Relaxed structures: FrSrF3

One point defect at a time was put into FrSrF3: Sr vacancy; Kr interstitial. The perfect cell has 35 atoms. Its lattice was held, and the atoms relaxed.

FrSrF3 (Pm-3m), relaxed in r2SCAN+rVV10:
{"group": "Pm-3m", "cell": {"a": 4.755}, "sites": [["F", "3c", 0, 0.5, 0.5], ["Fr", "1a", 0, 0, 0], ["Sr", "1b", 0.5, 0.5, 0.5]]}

A neutral Sr vacancy in FrSrF3 (Pm-3m), 35-atom cell, spin-polarized, relaxed in r2SCAN:
{"group": "R-3", "cell": {"a": 17.916, "c": 8.293}, "sites": [["F", "9e", 0, 0.5, 0], ["F", "18f", 0.0275, 0.1244, 0.3184], ["F", "18f", 0.0392, 0.6205, 0.3245], ["F", "18f", 0.0667, 0.8538, 0.0065], ["Fr", "3a", 0, 0, 0], ["Fr", "18f", 0.0437, 0.2115, 0.6529], ["Sr", "18f", 0.0522, 0.2462, 0.1526]]}

A neutral Sr vacancy in FrSrF3 (Pm-3m), 35-atom cell, spin-polarized, relaxed in PBEsol:
{"group": "R-3", "cell": {"a": 17.802, "c": 8.241}, "sites": [["F", "9e", 0, 0.5, 0], ["F", "18f", 0.0289, 0.125, 0.3166], ["F", "18f", 0.0415, 0.6198, 0.3214], ["F", "18f", 0.0658, 0.8536, 0.0085], ["Fr", "3a", 0, 0, 0], ["Fr", "18f", 0.0435, 0.2068, 0.6501], ["Sr", "18f", 0.0522, 0.2464, 0.1523]]}

A neutral Sr vacancy in FrSrF3 (Pm-3m), 35-atom cell, spin-polarized, relaxed in r2SCAN+rVV10:
{"group": "R-3", "cell": {"a": 17.793, "c": 8.237}, "sites": [["F", "9e", 0, 0.5, 0], ["F", "18f", 0.0269, 0.123, 0.3206], ["F", "18f", 0.0389, 0.6203, 0.3232], ["F", "18f", 0.0668, 0.8543, 0.0063], ["Fr", "3a", 0, 0, 0], ["Fr", "18f", 0.0436, 0.2124, 0.6539], ["Sr", "18f", 0.0517, 0.2455, 0.1537]]}

A neutral Kr interstitial in FrSrF3 (Pm-3m), 35-atom cell, relaxed in r2SCAN:
36
Lattice="4.7881 4.7881 -4.7881 9.5763 -4.7881 0 0 -9.5763 -4.7881" pbc="T T T"
F 4.814 -2.472 -7.465
F 4.777 -7.26 -7.384
F 7.122 -4.793 -7.448
F 11.97 -9.576 -7.182
Sr 7.182 -7.182 -7.182
Sr 11.993 -7.12 -7.186
F 12.174 -4.762 -7.219
Sr 7.245 -2.378 -7.226
F 9.595 -2.922 -7.13
F 9.587 -7.105 -6.98
F 7.243 -9.571 -6.917
Fr 4.821 -4.791 -5.617
F 6.907 -12.125 -4.758
Fr 4.788 -9.576 -4.788
F 2.67 -7.028 -4.818
F 7.015 -6.993 -4.799
Fr 9.581 -4.812 -4.758
F 2.551 -2.479 -4.799
F 7.182 -2.394 -4.788
F 11.813 -2.309 -4.777
Fr 4.784 0.024 -4.818
F 7.35 2.205 -4.778
Fr 9.599 -9.547 -4.669
Fr 9.543 0.003 -3.96
Sr 7.171 -7.158 -2.397
F 9.576 -7.182 -2.394
F 1.914 -4.81 -2.364
Kr 4.788 -4.788 -2.394
F 7.662 -4.766 -2.424
Sr 2.405 -2.418 -2.391
Sr 7.119 -2.41 -2.35
F 4.77 -1.866 -2.447
F 2.19 -0.026 -2.357
Sr 2.371 2.332 -2.39
F 9.551 -2.317 -2.111
Fr 9.553 -4.818 -0.119

A neutral Kr interstitial in FrSrF3 (Pm-3m), 35-atom cell, relaxed in PBEsol:
36
Lattice="4.7577 4.7577 -4.7577 9.5155 -4.7577 0 0 -9.5155 -4.7577" pbc="T T T"
F 7.056 -4.765 -7.416
F 4.783 -2.475 -7.435
F 4.747 -7.214 -7.35
F 12.118 -4.734 -7.174
Sr 7.199 -2.367 -7.183
F 11.894 -9.515 -7.137
Sr 7.137 -7.137 -7.137
Sr 11.917 -7.078 -7.14
F 9.533 -2.915 -7.081
F 7.217 -9.508 -6.857
F 9.526 -7.059 -6.924
Fr 4.79 -4.768 -5.585
Fr 4.758 -9.515 -4.758
F 2.686 -6.979 -4.79
F 6.956 -6.933 -4.768
F 2.548 -2.463 -4.769
F 7.137 -2.379 -4.758
Fr 4.762 0.023 -4.791
F 6.83 -12.052 -4.726
Fr 9.512 -4.78 -4.724
F 11.725 -2.294 -4.747
F 7.317 2.175 -4.747
Fr 9.544 -9.489 -4.626
Fr 9.483 0.01 -3.93
Sr 7.124 -7.114 -2.381
F 9.515 -7.137 -2.379
Kr 4.758 -4.758 -2.379
F 7.616 -4.734 -2.409
Sr 2.391 -2.402 -2.377
F 4.74 -1.843 -2.435
Sr 2.356 2.32 -2.376
F 1.899 -4.782 -2.348
Sr 7.074 -2.39 -2.332
F 2.155 -0.024 -2.341
F 9.49 -2.283 -2.081
Fr 9.487 -4.784 -0.132

A neutral Kr interstitial in FrSrF3 (Pm-3m), 35-atom cell, relaxed in r2SCAN+rVV10:
36
Lattice="4.7555 4.7555 -4.7555 9.511 -4.7555 0 0 -9.511 -4.7555" pbc="T T T"
F 4.783 -2.443 -7.462
F 4.745 -7.204 -7.356
F 7.083 -4.758 -7.444
Sr 11.911 -7.073 -7.154
F 12.079 -4.726 -7.196
Sr 7.2 -2.354 -7.18
F 11.889 -9.511 -7.133
Sr 7.133 -7.133 -7.133
F 9.529 -2.916 -7.059
F 9.522 -7.063 -6.91
F 7.184 -9.509 -6.822
Fr 4.811 -4.725 -5.588
Fr 4.755 -9.511 -4.755
F 2.709 -6.917 -4.781
F 6.946 -6.91 -4.767
F 2.548 -2.472 -4.774
F 7.133 -2.378 -4.755
Fr 4.728 0.036 -4.788
F 6.802 -12.104 -4.73
Fr 9.55 -9.458 -4.653
Fr 9.538 -4.791 -4.723
F 11.719 -2.283 -4.737
F 7.321 2.155 -4.744
Fr 9.455 -0.031 -3.923
F 4.738 -1.84 -2.452
Sr 7.116 -7.102 -2.382
F 9.511 -7.133 -2.378
Kr 4.755 -4.755 -2.378
F 7.626 -4.735 -2.427
Sr 2.395 -2.409 -2.373
Sr 2.355 2.318 -2.357
F 1.885 -4.776 -2.329
Sr 7.066 -2.401 -2.331
F 2.187 -0.029 -2.315
F 9.483 -2.313 -2.049
Fr 9.472 -4.808 -0.103
